Relaxed surfaces of GaNbI8 (C2/m)

Miller indices refer to the conventional cell with roughly a = 19.8 Å, b = 9.4 Å, c = 9.5 Å, beta = 96.0°. A slab's termination, or an adsorbate's site, needn't be the most stable one. Unless it was free, the lattice is the bulk crystal's, which may come from another functional.

A (001) slab (4 Ga, 32 I and 4 Nb atoms), relaxed in r2SCAN:
40
Lattice="9.1752 0 0 4.5876 9.9053 0 0 0 34.4174" pbc="T T F"
I 4.588 2.723 7.397
I 4.588 8.096 7.763
I 2.601 4.961 9.827
I 6.574 4.961 9.827
Ga 4.588 6.676 9.826
Nb 4.588 2.605 10.087
I 2.546 0.965 10.296
I 6.629 0.965 10.296
I 4.588 7.976 11.993
I 9.175 7.697 12.111
I 4.588 3.337 12.691
I 9.175 3.061 12.766
I 2.552 0.153 14.526
I 6.623 0.153 14.526
Nb 9.175 8.41 14.717
Ga 9.175 4.368 14.925
I 7.189 6.07 14.986
I 11.162 6.07 14.986
I 9.175 2.879 16.958
I 4.588 3.107 16.997
I 9.175 8.306 17.42
I 4.588 8.534 17.46
I 2.601 5.343 19.432
I 6.574 5.343 19.432
Ga 4.588 7.045 19.492
Nb 4.588 3.003 19.701
I 2.552 1.355 19.891
I 6.623 1.355 19.891
I 9.175 8.076 21.727
I 4.588 8.352 21.652
I 4.588 3.716 22.307
I 9.175 3.437 22.424
I 2.546 0.543 24.121
I 6.629 0.543 24.121
Nb 9.175 8.809 24.33
Ga 9.175 4.737 24.591
I 7.189 6.452 24.591
I 11.161 6.452 24.591
I 9.175 3.317 26.654
I 9.175 8.69 27.02
